Relaxed structures from a DFT study of Ca on Nb's site at the coherent twin boundary on (112) in Nb (Im-3m)

They can include metastable forms and reference structures, such as a clean host or a free molecule. Learned potentials proposed many of the starting structures, and made any amorphous part.

A guest at one site (CaNb155), relaxed in r2SCAN with the slip held:
156
Lattice="0 -9.3442 0 8.5832 4.6721 0 0 0 35.1298" pbc="T T T"
Nb 0.499 -7.008 0.627
Nb 3.35 -7.008 0.628
Nb 0.499 -2.336 0.624
Nb 3.365 -2.336 0.627
Nb 6.221 -2.336 0.644
Nb 6.212 2.336 0.633
Nb 2.406 -4.669 1.964
Nb 5.263 -4.678 1.983
Nb 8.134 -4.68 1.972
Nb 2.406 -0.003 1.964
Nb 5.263 0.006 1.983
Nb 8.134 0.008 1.972
Nb 1.438 -7.008 3.319
Nb 1.442 -2.336 3.31
Nb 4.323 -2.336 3.325
Nb 7.168 -2.336 3.315
Nb 4.306 2.336 3.314
Nb 7.156 2.336 3.319
Nb 0.477 -4.665 4.666
Nb 3.344 -4.674 4.668
Nb 6.207 -4.682 4.683
Nb 0.477 -0.007 4.666
Nb 3.344 0.002 4.668
Nb 6.207 0.01 4.683
Nb 2.41 -7.008 6.013
Nb 2.39 -2.336 5.98
Nb 5.244 -2.336 6.022
Nb 8.07 -2.336 5.954
Nb 5.219 2.336 6.028
Nb 8.077 2.336 6.012
Nb 1.475 -4.593 7.281
Nb 1.475 -0.079 7.281
Nb 4.288 -4.675 7.364
Nb 7.143 -4.685 7.362
Nb 4.288 0.003 7.364
Nb 7.143 0.013 7.362
Nb 0.587 -2.336 8.747
Nb 3.4 -2.336 8.709
Nb 6.173 -2.336 8.699
Ca 0.583 -7.008 8.781
Nb 3.595 -7.008 8.807
Nb 6.365 2.336 8.778
Nb 4.888 -4.661 10.148
Nb 2.085 -4.62 10.131
Nb 2.085 -0.052 10.131
Nb 4.888 -0.011 10.148
Nb 7.692 -4.699 10.191
Nb 7.692 0.027 10.191
Nb 2.892 -7.008 11.545
Nb 2.866 -2.336 11.523
Nb 5.75 -2.336 11.512
Nb 5.722 2.336 11.531
Nb 8.569 2.336 11.529
Nb 0.007 -7.008 11.664
Nb 0.951 -4.665 12.86
Nb 3.811 -4.66 12.857
Nb 6.668 -4.673 12.862
Nb 0.951 -0.007 12.86
Nb 3.811 -0.012 12.857
Nb 6.668 0.001 12.862
Nb 1.932 -7.008 14.217
Nb 1.904 -2.336 14.206
Nb 4.775 -2.336 14.199
Nb 7.643 -2.336 14.242
Nb 4.786 2.336 14.2
Nb 7.633 2.336 14.209
Nb 5.735 -4.675 15.548
Nb 5.735 0.003 15.548
Nb 0.023 -4.665 15.561
Nb 2.878 -4.667 15.554
Nb 0.023 -0.007 15.561
Nb 2.878 -0.005 15.554
Nb 0.988 -7.008 16.912
Nb 3.835 -7.008 16.896
Nb 0.972 -2.336 16.912
Nb 3.837 -2.336 16.896
Nb 6.703 -2.336 16.892
Nb 6.689 2.336 16.904
Nb 4.786 -4.67 18.247
Nb 7.645 -4.674 18.245
Nb 4.786 -0.003 18.247
Nb 7.645 0.002 18.245
Nb 1.929 -4.671 18.253
Nb 1.929 -0.002 18.253
Nb 0.014 -7.008 19.586
Nb 2.874 -7.008 19.59
Nb 0.011 -2.336 19.59
Nb 2.878 -2.336 19.585
Nb 5.738 -2.336 19.587
Nb 5.732 2.336 19.588
Nb 0.972 -4.671 20.94
Nb 3.834 -4.671 20.937
Nb 6.695 -4.672 20.935
Nb 0.972 -0.001 20.94
Nb 3.834 -0.001 20.937
Nb 6.695 0 20.935
Nb 1.932 -7.008 22.289
Nb 1.933 -2.336 22.29
Nb 4.794 -2.336 22.287
Nb 7.654 -2.336 22.286
Nb 4.792 2.336 22.287
Nb 7.654 2.336 22.288
Nb 0.048 -4.672 23.626
Nb 2.909 -4.672 23.628
Nb 5.771 -4.672 23.625
Nb 0.048 0 23.626
Nb 2.909 -0.001 23.628
Nb 5.771 0 23.625
Nb 0.995 -7.008 24.944
Nb 3.856 -7.008 24.947
Nb 0.994 -2.336 24.945
Nb 3.857 -2.336 24.947
Nb 6.718 -2.336 24.947
Nb 6.717 2.336 24.945
Nb 1.842 -4.673 26.324
Nb 4.702 -4.672 26.324
Nb 7.564 -4.673 26.324
Nb 1.842 0.001 26.324
Nb 4.702 0 26.324
Nb 7.564 0.001 26.324
Nb 0.412 -7.008 27.683
Nb 3.273 -7.008 27.682
Nb 0.414 -2.336 27.682
Nb 3.274 -2.336 27.683
Nb 6.134 -2.336 27.682
Nb 6.135 2.336 27.683
Nb 2.427 -4.672 29.059
Nb 5.289 -4.672 29.06
Nb 8.149 -4.672 29.061
Nb 2.427 0 29.059
Nb 5.289 0 29.06
Nb 8.149 0 29.061
Nb 1.481 -7.008 30.377
Nb 1.483 -2.336 30.378
Nb 4.344 -2.336 30.38
Nb 7.204 -2.336 30.384
Nb 4.344 2.336 30.379
Nb 7.205 2.336 30.381
Nb 0.505 -4.672 31.719
Nb 3.367 -4.672 31.718
Nb 6.227 -4.673 31.721
Nb 0.505 0 31.719
Nb 3.367 0 31.718
Nb 6.227 0.001 31.721
Nb 2.404 -7.008 33.063
Nb 2.411 -2.336 33.066
Nb 5.271 -2.336 33.069
Nb 8.125 -2.336 33.072
Nb 5.267 2.336 33.068
Nb 8.128 2.336 33.071
Nb 1.451 -4.67 34.416
Nb 4.312 -4.672 34.416
Nb 7.17 -4.673 34.422
Nb 1.451 -0.002 34.416
Nb 4.312 -0.001 34.416
Nb 7.17 0.001 34.422

A guest at one site (CaNb155), relaxed in r2SCAN with the slip held:
156
Lattice="0 -9.3442 0 8.5832 4.6721 0 0 0 35.1298" pbc="T T T"
Nb 0.494 -7 0.627
Nb 3.348 -7.006 0.623
Nb 0.494 -2.344 0.627
Nb 3.348 -2.338 0.623
Nb 6.205 -2.331 0.633
Nb 6.205 2.331 0.633
Nb 2.389 -4.672 1.961
Nb 5.258 -4.672 1.968
Nb 8.116 -4.672 1.953
Nb 2.409 0 1.98
Nb 5.272 0 1.967
Nb 8.113 0 1.97
Nb 1.436 -7.002 3.329
Nb 4.3 -6.999 3.321
Nb 1.436 -2.342 3.329
Nb 4.3 -2.345 3.321
Nb 7.168 -2.332 3.327
Nb 7.168 2.332 3.327
Nb 0.456 0 4.564
Nb 0.483 -4.672 4.687
Nb 3.366 -4.672 4.664
Nb 6.213 -4.672 4.685
Nb 3.372 0 4.67
Nb 6.203 0 4.672
Nb 2.418 -6.913 5.991
Nb 2.418 -2.431 5.991
Nb 5.253 -2.347 6.032
Nb 8.098 -2.333 6.035
Nb 5.253 2.347 6.032
Nb 8.098 2.333 6.035
Nb 4.446 0 7.325
Nb 1.436 -4.672 7.38
Nb 4.297 -4.672 7.38
Nb 7.059 -4.672 7.374
Ca 1.472 0 7.403
Nb 7.184 0 7.37
Nb 3.503 -6.98 8.784
Nb 3.503 -2.364 8.784
Nb 6.345 -2.353 8.758
Nb 6.345 2.353 8.758
Nb 0.616 -6.925 8.86
Nb 0.616 -2.419 8.86
Nb 4.848 0 10.101
Nb 7.716 0 10.142
Nb 2.033 -4.672 10.169
Nb 4.893 -4.672 10.154
Nb 7.724 -4.672 10.2
Nb 1.994 0 10.276
Nb 0.001 -6.996 11.537
Nb 2.856 -7.012 11.535
Nb 0.001 -2.348 11.537
Nb 2.856 -2.332 11.535
Nb 5.71 -2.327 11.521
Nb 5.71 2.327 11.521
Nb 6.662 0 12.837
Nb 0.942 -4.672 12.869
Nb 3.81 -4.672 12.86
Nb 6.661 -4.672 12.859
Nb 0.946 0 12.878
Nb 3.819 0 12.851
Nb 1.931 -7.005 14.21
Nb 1.931 -2.339 14.21
Nb 4.786 -2.335 14.199
Nb 7.643 -2.327 14.192
Nb 4.786 2.335 14.199
Nb 7.643 2.327 14.192
Nb 5.744 -4.672 15.536
Nb 0.024 0 15.543
Nb 5.741 0 15.536
Nb 0.017 -4.672 15.552
Nb 2.882 -4.672 15.554
Nb 2.887 0 15.556
Nb 0.979 -7.008 16.898
Nb 3.842 -7.009 16.903
Nb 0.979 -2.337 16.898
Nb 3.842 -2.335 16.903
Nb 6.702 -2.337 16.893
Nb 6.702 2.337 16.893
Nb 1.929 -4.672 18.244
Nb 4.794 -4.672 18.238
Nb 7.652 -4.672 18.236
Nb 1.928 0 18.243
Nb 4.792 0 18.244
Nb 7.65 0 18.239
Nb 0.019 -7.008 19.579
Nb 2.881 -7.008 19.584
Nb 0.019 -2.336 19.579
Nb 2.881 -2.337 19.584
Nb 5.742 -2.336 19.579
Nb 5.742 2.336 19.579
Nb 0.978 -4.672 20.932
Nb 3.839 -4.672 20.933
Nb 6.699 -4.672 20.928
Nb 0.977 0 20.932
Nb 3.839 0 20.935
Nb 6.7 0 20.93
Nb 1.936 -7.008 22.282
Nb 1.936 -2.336 22.282
Nb 4.798 -2.336 22.283
Nb 7.658 -2.336 22.28
Nb 4.798 2.336 22.283
Nb 7.658 2.336 22.28
Nb 0.052 -4.672 23.62
Nb 2.913 -4.672 23.621
Nb 5.774 -4.672 23.621
Nb 0.052 0 23.62
Nb 2.912 0 23.62
Nb 5.775 0 23.622
Nb 0.997 -7.008 24.942
Nb 3.858 -7.008 24.942
Nb 0.997 -2.336 24.942
Nb 3.858 -2.336 24.942
Nb 6.719 -2.336 24.942
Nb 6.719 2.336 24.942
Nb 1.84 -4.672 26.319
Nb 4.703 -4.672 26.319
Nb 7.562 -4.672 26.317
Nb 1.838 0 26.319
Nb 4.701 0 26.32
Nb 7.563 0 26.319
Nb 0.404 -7.008 27.678
Nb 3.265 -7.008 27.677
Nb 0.404 -2.336 27.678
Nb 3.265 -2.336 27.677
Nb 6.127 -2.336 27.678
Nb 6.127 2.336 27.678
Nb 2.42 -4.672 29.056
Nb 5.279 -4.672 29.058
Nb 8.14 -4.672 29.059
Nb 2.42 0 29.054
Nb 5.28 0 29.057
Nb 8.142 0 29.055
Nb 1.473 -7.009 30.375
Nb 1.473 -2.336 30.375
Nb 4.333 -2.336 30.378
Nb 7.194 -2.336 30.378
Nb 4.333 2.336 30.378
Nb 7.194 2.336 30.378
Nb 0.493 -4.672 31.716
Nb 3.358 -4.672 31.717
Nb 6.22 -4.672 31.717
Nb 0.494 0 31.717
Nb 3.356 0 31.714
Nb 6.215 0 31.714
Nb 2.398 -7.008 33.064
Nb 2.398 -2.336 33.064
Nb 5.259 -2.337 33.063
Nb 8.119 -2.337 33.067
Nb 5.259 2.337 33.063
Nb 8.119 2.337 33.067
Nb 1.436 -4.672 34.409
Nb 4.303 -4.672 34.414
Nb 7.165 -4.672 34.433
Nb 1.446 0 34.418
Nb 4.298 0 34.423
Nb 7.155 0 34.414

A guest at one site (CaNb155), relaxed in r2SCAN with the slip held:
156
Lattice="0 -9.3442 0 8.5832 4.6721 0 0 0 35.1298" pbc="T T T"
Nb 0.487 -7.008 0.604
Nb 3.363 -7.008 0.618
Nb 0.485 -2.336 0.622
Nb 3.339 -2.336 0.616
Nb 6.213 -2.336 0.631
Nb 6.224 2.336 0.622
Nb 2.394 -4.665 1.965
Nb 5.263 -4.662 1.974
Nb 8.128 -4.673 1.979
Nb 2.394 -0.007 1.965
Nb 5.263 -0.01 1.974
Nb 8.128 0.001 1.979
Nb 1.421 -7.008 3.218
Nb 1.434 -2.336 3.328
Nb 4.329 -2.336 3.308
Nb 4.332 2.336 3.305
Nb 7.16 2.336 3.321
Nb 7.182 -2.336 3.352
Nb 3.396 -4.58 4.633
Nb 3.396 -0.093 4.633
Nb 0.467 -4.659 4.684
Nb 6.222 -4.671 4.704
Nb 0.467 -0.013 4.684
Nb 6.222 -0.001 4.704
Nb 2.372 -2.336 6.047
Nb 5.352 2.336 6.043
Nb 8.122 2.336 6.033
Ca 2.394 -7.008 6.059
Nb 5.216 -2.336 6.065
Nb 8.004 -2.336 6.093
Nb 4.305 -4.669 7.397
Nb 7.15 -4.664 7.39
Nb 1.398 -4.574 7.439
Nb 1.398 -0.098 7.439
Nb 4.305 -0.004 7.397
Nb 7.15 -0.008 7.39
Nb 0.57 -7.008 8.803
Nb 0.574 -2.336 8.807
Nb 3.464 -2.336 8.778
Nb 6.325 -2.336 8.797
Nb 6.34 2.336 8.784
Nb 3.553 -7.008 8.879
Nb 2.023 -4.67 10.151
Nb 4.884 -4.667 10.157
Nb 7.746 -4.676 10.156
Nb 2.023 -0.002 10.151
Nb 4.884 -0.005 10.157
Nb 7.746 0.004 10.156
Nb 0.009 -7.008 11.521
Nb 2.882 -7.008 11.532
Nb 2.857 -2.336 11.532
Nb 5.721 -2.336 11.526
Nb 5.734 2.336 11.533
Nb 0.006 -2.336 11.562
Nb 0.953 -4.674 12.854
Nb 3.815 -4.674 12.855
Nb 6.676 -4.668 12.853
Nb 0.953 0.002 12.854
Nb 3.815 0.002 12.855
Nb 6.676 -0.004 12.853
Nb 1.93 -7.008 14.192
Nb 1.93 -2.336 14.198
Nb 4.79 -2.336 14.19
Nb 7.648 -2.336 14.192
Nb 4.792 2.336 14.197
Nb 7.648 2.336 14.199
Nb 0.023 -4.675 15.544
Nb 2.884 -4.673 15.547
Nb 5.745 -4.67 15.544
Nb 0.023 0.003 15.544
Nb 2.884 0.001 15.547
Nb 5.745 -0.002 15.544
Nb 0.978 -7.008 16.893
Nb 3.839 -7.008 16.893
Nb 0.98 -2.336 16.897
Nb 3.838 -2.336 16.894
Nb 6.7 -2.336 16.895
Nb 6.702 2.336 16.895
Nb 1.926 -4.672 18.237
Nb 4.787 -4.672 18.237
Nb 7.648 -4.672 18.235
Nb 1.926 0 18.237
Nb 4.787 0 18.237
Nb 7.648 0 18.235
Nb 0.014 -7.008 19.577
Nb 2.874 -7.008 19.577
Nb 0.014 -2.336 19.578
Nb 2.876 -2.336 19.58
Nb 5.736 -2.336 19.577
Nb 5.735 2.336 19.578
Nb 0.971 -4.672 20.929
Nb 3.832 -4.672 20.928
Nb 6.693 -4.672 20.928
Nb 0.971 0 20.929
Nb 3.832 0 20.928
Nb 6.693 0 20.928
Nb 1.929 -7.008 22.278
Nb 1.93 -2.336 22.278
Nb 4.792 -2.336 22.278
Nb 7.652 -2.336 22.278
Nb 4.791 2.336 22.278
Nb 7.652 2.336 22.278
Nb 0.045 -4.672 23.618
Nb 2.906 -4.672 23.617
Nb 5.767 -4.673 23.617
Nb 0.045 0 23.618
Nb 2.906 0 23.617
Nb 5.767 0 23.617
Nb 0.99 -7.008 24.939
Nb 3.851 -7.008 24.937
Nb 0.991 -2.336 24.939
Nb 3.852 -2.336 24.938
Nb 6.712 -2.336 24.938
Nb 6.713 2.336 24.938
Nb 1.837 -4.673 26.316
Nb 4.698 -4.672 26.315
Nb 7.56 -4.672 26.317
Nb 1.837 0.001 26.316
Nb 4.698 0 26.315
Nb 7.56 0 26.317
Nb 0.406 -7.008 27.68
Nb 3.267 -7.008 27.671
Nb 0.408 -2.336 27.674
Nb 3.268 -2.336 27.673
Nb 6.129 -2.336 27.675
Nb 6.128 2.336 27.674
Nb 2.424 -4.672 29.051
Nb 5.285 -4.671 29.053
Nb 8.145 -4.673 29.054
Nb 2.424 0 29.051
Nb 5.285 -0.001 29.053
Nb 8.145 0.001 29.054
Nb 1.477 -7.008 30.376
Nb 1.475 -2.336 30.372
Nb 4.341 -2.336 30.373
Nb 7.203 -2.336 30.375
Nb 4.338 2.336 30.37
Nb 7.198 2.336 30.373
Nb 0.501 -4.672 31.714
Nb 3.364 -4.672 31.709
Nb 6.225 -4.671 31.711
Nb 0.501 0 31.714
Nb 3.364 -0.001 31.709
Nb 6.225 -0.001 31.711
Nb 2.412 -7.008 33.064
Nb 2.403 -2.336 33.052
Nb 5.268 -2.336 33.06
Nb 8.127 -2.336 33.082
Nb 5.267 2.336 33.066
Nb 8.12 2.336 33.063
Nb 1.451 -4.666 34.411
Nb 4.307 -4.669 34.406
Nb 7.163 -4.676 34.426
Nb 1.451 -0.006 34.411
Nb 4.307 -0.003 34.406
Nb 7.163 0.004 34.426

A guest at one site (CaNb155), relaxed in r2SCAN with the slip held:
156
Lattice="0 -9.3442 0 8.5832 4.6721 0 0 0 35.1298" pbc="T T T"
Nb 0.471 -6.996 0.625
Nb 3.399 -6.908 0.58
Nb 3.399 -2.436 0.58
Nb 0.471 -2.348 0.625
Nb 6.227 -2.336 0.646
Nb 6.227 2.336 0.646
Nb 2.41 -4.672 2.006
Nb 5.253 -4.672 2.019
Nb 8.007 -4.672 2.002
Ca 2.418 0 2.015
Nb 5.408 0 1.995
Nb 8.15 0 1.99
Nb 1.412 -6.908 3.433
Nb 1.412 -2.436 3.433
Nb 4.338 -2.348 3.387
Nb 7.171 -2.339 3.366
Nb 4.338 2.348 3.387
Nb 7.171 2.339 3.366
Nb 3.379 -4.672 4.738
Nb 6.217 0 4.73
Nb 0.483 -4.672 4.761
Nb 6.236 -4.672 4.752
Nb 0.479 0 4.756
Nb 3.391 0 4.856
Nb 2.395 -7 6.092
Nb 2.395 -2.344 6.092
Nb 5.251 -2.343 6.082
Nb 8.115 -2.329 6.086
Nb 5.251 2.343 6.082
Nb 8.115 2.329 6.086
Nb 1.45 -4.672 7.422
Nb 4.312 -4.672 7.414
Nb 7.159 -4.672 7.418
Nb 1.432 0 7.415
Nb 4.302 0 7.425
Nb 7.164 0 7.407
Nb 0.595 -7.006 8.798
Nb 3.452 -7.004 8.791
Nb 0.595 -2.338 8.798
Nb 3.452 -2.34 8.791
Nb 6.322 -2.338 8.78
Nb 6.322 2.338 8.78
Nb 4.889 -4.672 10.146
Nb 7.75 -4.672 10.147
Nb 4.884 0 10.138
Nb 7.745 0 10.148
Nb 2.022 -4.672 10.156
Nb 2.022 0 10.151
Nb 0.005 -7.008 11.527
Nb 2.867 -7.008 11.527
Nb 0.005 -2.336 11.527
Nb 2.867 -2.336 11.527
Nb 5.727 -2.337 11.524
Nb 5.727 2.337 11.524
Nb 0.951 -4.672 12.85
Nb 3.815 -4.672 12.848
Nb 6.672 -4.672 12.847
Nb 0.95 0 12.847
Nb 3.814 0 12.844
Nb 6.671 0 12.842
Nb 1.927 -7.008 14.186
Nb 1.927 -2.336 14.186
Nb 4.788 -2.336 14.185
Nb 7.647 -2.336 14.184
Nb 4.788 2.336 14.185
Nb 7.647 2.336 14.184
Nb 0.023 -4.672 15.535
Nb 2.884 -4.672 15.536
Nb 5.746 -4.672 15.535
Nb 0.023 0 15.534
Nb 2.885 0 15.534
Nb 5.745 0 15.532
Nb 0.98 -7.008 16.884
Nb 3.841 -7.009 16.885
Nb 0.98 -2.336 16.884
Nb 3.841 -2.336 16.885
Nb 6.702 -2.336 16.884
Nb 6.702 2.336 16.884
Nb 1.928 -4.672 18.225
Nb 4.789 -4.672 18.225
Nb 7.65 -4.672 18.226
Nb 1.928 0 18.225
Nb 4.789 0 18.225
Nb 7.65 0 18.225
Nb 0.015 -7.008 19.566
Nb 2.876 -7.009 19.567
Nb 0.015 -2.336 19.566
Nb 2.876 -2.335 19.567
Nb 5.737 -2.336 19.567
Nb 5.737 2.336 19.567
Nb 0.972 -4.672 20.915
Nb 3.833 -4.672 20.916
Nb 6.694 -4.672 20.917
Nb 0.972 0 20.918
Nb 3.833 0 20.917
Nb 6.694 0 20.916
Nb 1.93 -7.008 22.265
Nb 1.93 -2.336 22.265
Nb 4.792 -2.337 22.266
Nb 7.652 -2.336 22.266
Nb 4.792 2.337 22.266
Nb 7.652 2.336 22.266
Nb 0.045 -4.672 23.603
Nb 2.906 -4.672 23.604
Nb 5.766 -4.672 23.606
Nb 0.045 0 23.609
Nb 2.906 0 23.604
Nb 5.767 0 23.604
Nb 0.99 -7.009 24.925
Nb 3.85 -7.009 24.924
Nb 0.99 -2.336 24.925
Nb 3.85 -2.336 24.924
Nb 6.713 -2.338 24.926
Nb 6.713 2.338 24.926
Nb 1.831 -4.672 26.301
Nb 4.696 -4.672 26.303
Nb 7.564 -4.672 26.307
Nb 1.838 0 26.301
Nb 4.696 0 26.301
Nb 7.555 0 26.299
Nb 0.402 -7.007 27.661
Nb 3.265 -7.008 27.66
Nb 0.402 -2.338 27.661
Nb 3.265 -2.336 27.66
Nb 6.126 -2.336 27.659
Nb 6.126 2.336 27.659
Nb 2.42 -4.672 29.032
Nb 5.284 -4.672 29.038
Nb 2.423 0 29.04
Nb 5.279 0 29.043
Nb 8.139 0 29.038
Nb 8.14 -4.672 29.055
Nb 1.477 -7.002 30.359
Nb 1.477 -2.342 30.359
Nb 4.334 -2.338 30.356
Nb 7.191 -2.332 30.368
Nb 4.334 2.338 30.356
Nb 7.191 2.332 30.368
Nb 0.488 -4.672 31.697
Nb 3.344 -4.672 31.692
Nb 6.214 -4.672 31.704
Nb 0.49 0 31.68
Nb 3.364 0 31.697
Nb 6.225 0 31.694
Nb 2.388 -7.002 33.051
Nb 2.388 -2.342 33.051
Nb 5.254 -2.343 33.057
Nb 8.119 -2.333 33.058
Nb 5.254 2.343 33.057
Nb 8.119 2.333 33.058
Nb 1.41 0 34.303
Nb 1.427 -4.672 34.415
Nb 4.32 -4.672 34.393
Nb 7.167 -4.672 34.422
Nb 4.329 0 34.393
Nb 7.15 0 34.398

A guest at one site (CaNb155), relaxed in r2SCAN with the slip held:
156
Lattice="0 -9.3442 0 8.5832 4.6721 0 0 0 35.1298" pbc="T T T"
Nb 6.24 2.336 0.639
Ca 0.498 -7.008 0.657
Nb 3.488 -7.008 0.656
Nb 0.498 -2.336 0.657
Nb 3.339 -2.336 0.675
Nb 6.091 -2.336 0.658
Nb 2.439 -4.66 2.035
Nb 5.269 -4.67 2.011
Nb 2.439 -0.012 2.035
Nb 5.269 -0.002 2.011
Nb 8.094 -4.774 2.075
Nb 8.094 0.102 2.075
Nb 1.476 -2.336 3.387
Nb 4.334 -2.336 3.401
Nb 7.162 -2.336 3.397
Nb 4.318 2.336 3.375
Nb 7.166 2.336 3.407
Nb 1.491 -7.008 3.502
Nb 3.366 -4.668 4.74
Nb 6.234 -4.678 4.739
Nb 3.366 -0.004 4.74
Nb 6.234 0.006 4.739
Nb 0.512 -4.665 4.751
Nb 0.512 -0.007 4.751
Nb 2.397 -7.008 6.104
Nb 2.397 -2.336 6.093
Nb 5.244 -2.336 6.089
Nb 8.103 -2.336 6.09
Nb 5.255 2.336 6.081
Nb 8.124 2.336 6.101
Nb 1.439 -4.667 7.412
Nb 4.31 -4.669 7.398
Nb 7.165 -4.676 7.414
Nb 1.439 -0.005 7.412
Nb 4.31 -0.003 7.398
Nb 7.165 0.004 7.414
Nb 0.588 -7.008 8.785
Nb 3.452 -7.008 8.77
Nb 0.596 -2.336 8.797
Nb 3.46 -2.336 8.786
Nb 6.317 -2.336 8.776
Nb 6.312 2.336 8.789
Nb 2.025 -4.672 10.147
Nb 4.885 -4.669 10.141
Nb 7.747 -4.671 10.148
Nb 2.025 0 10.147
Nb 4.885 -0.003 10.141
Nb 7.747 -0.001 10.148
Nb 0.009 -7.008 11.522
Nb 2.869 -7.008 11.518
Nb 0.005 -2.336 11.527
Nb 2.868 -2.336 11.523
Nb 5.728 -2.336 11.521
Nb 5.727 2.336 11.521
Nb 0.95 -4.673 12.844
Nb 3.811 -4.672 12.841
Nb 6.671 -4.671 12.843
Nb 0.95 0.001 12.844
Nb 3.811 0 12.841
Nb 6.671 -0.001 12.843
Nb 1.926 -7.008 14.182
Nb 1.926 -2.336 14.183
Nb 4.786 -2.336 14.182
Nb 7.647 -2.336 14.183
Nb 4.786 2.336 14.181
Nb 7.647 2.336 14.183
Nb 0.023 -4.672 15.531
Nb 2.884 -4.672 15.531
Nb 5.745 -4.672 15.53
Nb 0.023 0 15.531
Nb 2.884 0 15.531
Nb 5.745 0 15.53
Nb 0.98 -7.008 16.881
Nb 3.841 -7.008 16.88
Nb 0.98 -2.336 16.881
Nb 3.841 -2.336 16.882
Nb 6.702 -2.336 16.881
Nb 6.702 2.336 16.881
Nb 1.928 -4.672 18.222
Nb 4.79 -4.672 18.222
Nb 7.651 -4.672 18.222
Nb 1.928 0 18.222
Nb 4.79 0 18.222
Nb 7.651 0 18.222
Nb 0.016 -7.008 19.563
Nb 2.877 -7.008 19.562
Nb 0.016 -2.336 19.563
Nb 2.877 -2.336 19.563
Nb 5.738 -2.336 19.563
Nb 5.738 2.336 19.562
Nb 0.973 -4.672 20.912
Nb 3.835 -4.672 20.914
Nb 6.695 -4.672 20.913
Nb 0.973 0 20.912
Nb 3.835 0 20.914
Nb 6.695 0 20.913
Nb 1.932 -7.008 22.261
Nb 1.932 -2.336 22.261
Nb 4.793 -2.336 22.263
Nb 7.653 -2.336 22.261
Nb 4.793 2.336 22.262
Nb 7.653 2.336 22.261
Nb 0.046 -4.673 23.6
Nb 2.908 -4.673 23.6
Nb 5.769 -4.672 23.602
Nb 0.046 0.001 23.6
Nb 2.908 0.001 23.6
Nb 5.769 0 23.602
Nb 0.987 -7.008 24.921
Nb 3.851 -7.008 24.922
Nb 0.991 -2.336 24.917
Nb 3.852 -2.336 24.923
Nb 6.71 -2.336 24.926
Nb 6.711 2.336 24.92
Nb 1.832 -4.673 26.295
Nb 4.694 -4.675 26.302
Nb 7.554 -4.672 26.296
Nb 1.832 0.001 26.295
Nb 4.694 0.003 26.302
Nb 7.554 0 26.296
Nb 0.4 -2.336 27.647
Nb 0.408 -7.008 27.659
Nb 3.262 -7.008 27.668
Nb 3.267 -2.336 27.655
Nb 6.127 -2.336 27.674
Nb 6.119 2.336 27.658
Nb 2.414 -4.668 29.03
Nb 5.269 -4.675 29.045
Nb 8.14 -4.677 29.032
Nb 2.414 -0.004 29.03
Nb 5.269 0.003 29.045
Nb 8.14 0.005 29.032
Nb 1.455 -2.336 30.343
Nb 7.182 -2.336 30.339
Nb 1.476 -7.008 30.354
Nb 4.324 -2.336 30.363
Nb 4.335 2.336 30.355
Nb 7.182 2.336 30.351
Nb 0.484 -4.665 31.693
Nb 3.345 -4.666 31.705
Nb 6.213 -4.676 31.704
Nb 0.484 -0.007 31.693
Nb 3.345 -0.006 31.705
Nb 6.213 0.004 31.704
Nb 8.088 -2.336 32.941
Nb 2.418 -7.008 33.047
Nb 2.413 -2.336 33.036
Nb 5.245 2.336 33.042
Nb 5.261 -2.336 33.069
Nb 8.103 2.336 33.057
Nb 4.31 -4.674 34.432
Nb 7.14 -4.685 34.409
Nb 1.485 -4.571 34.368
Nb 1.485 -0.102 34.368
Nb 4.31 0.002 34.432
Nb 7.14 0.012 34.409
